Relaxed structures from a DFT study of these cases:
- solid Si4O4Cl8 (SMILES Cl[Si]1(Cl)O[Si](Cl)(Cl)O[Si](Cl)(Cl)O[Si](Cl)(Cl)O1); molecular crystal, 1 formula unit per primitive cell
- gaseous Si4O4Cl8 (SMILES Cl[Si]1(Cl)O[Si](Cl)(Cl)O[Si](Cl)(Cl)O[Si](Cl)(Cl)O1); 1 formula unit per primitive cell

They can include metastable forms, forms that only their symmetry keeps from distorting, and reference structures, such as a clean host or a free molecule. Many lattices were held, and may come from another functional.

The crystal (Si4O4Cl8), relaxed in rev-vdW-DF2 with the lattice free:
{"group": "P-1", "cell": {"a": 5.962, "b": 8.098, "c": 8.151, "alpha": 77.69, "beta": 81.5, "gamma": 72.84}, "sites": [["Cl", "2i", 0.1223, 0.1156, 0.785], ["Cl", "2i", 0.2655, 0.6654, 0.5776], ["Cl", "2i", 0.2892, 0.1115, 0.3334], ["Cl", "2i", 0.4428, 0.7185, 0.0958], ["O", "2i", 0.0444, 0.6909, 0.9277], ["O", "2i", 0.1084, 0.5001, 0.2342], ["Si", "2i", 0.0229, 0.323, 0.2534], ["Si", "2i", 0.1139, 0.6868, 0.1131]]}

A free molecule (8 Cl, 4 O and 4 Si atoms), relaxed in rev-vdW-DF2:
16
pbc="F F F"
Cl -1.669 2.185 -2.321
Cl -2.98 -0.875 -2.202
Cl -2.164 1.275 2.958
Cl -2.619 -1.813 1.794
Cl 2.28 -1.946 -2.599
Cl 2.346 1.371 -2.303
Cl 2.822 -1.103 2.727
Cl 1.827 1.92 1.718
O -1.684 0.512 0.129
O -0.087 -0.321 -1.831
O 0.033 -0.48 1.908
O 1.864 -0.519 -0.026
Si -1.53 0.345 -1.483
Si -1.529 -0.111 1.624
Si 1.525 -0.352 -1.608
Si 1.564 -0.088 1.513

A free molecule (8 Cl, 4 O and 4 Si atoms), relaxed in rev-vdW-DF2:
16
pbc="F F F"
Cl 0.28 -1.877 2.991
Cl -2.647 -2.328 1.465
Cl 1.686 -2.797 -2.153
Cl -1.538 -2.064 -2.56
Cl -2.229 2.986 1.275
Cl 0.627 2.196 2.794
Cl 1.508 2.629 -2.732
Cl 2.935 0.827 -0.307
O -0.052 -1.81 0.043
O -1.135 0.224 1.375
O 0.525 -0.043 -1.87
O 0.166 1.97 -0.162
Si -0.859 -1.378 1.39
Si 0.164 -1.601 -1.557
Si -0.619 1.761 1.25
Si 1.188 1.305 -1.24
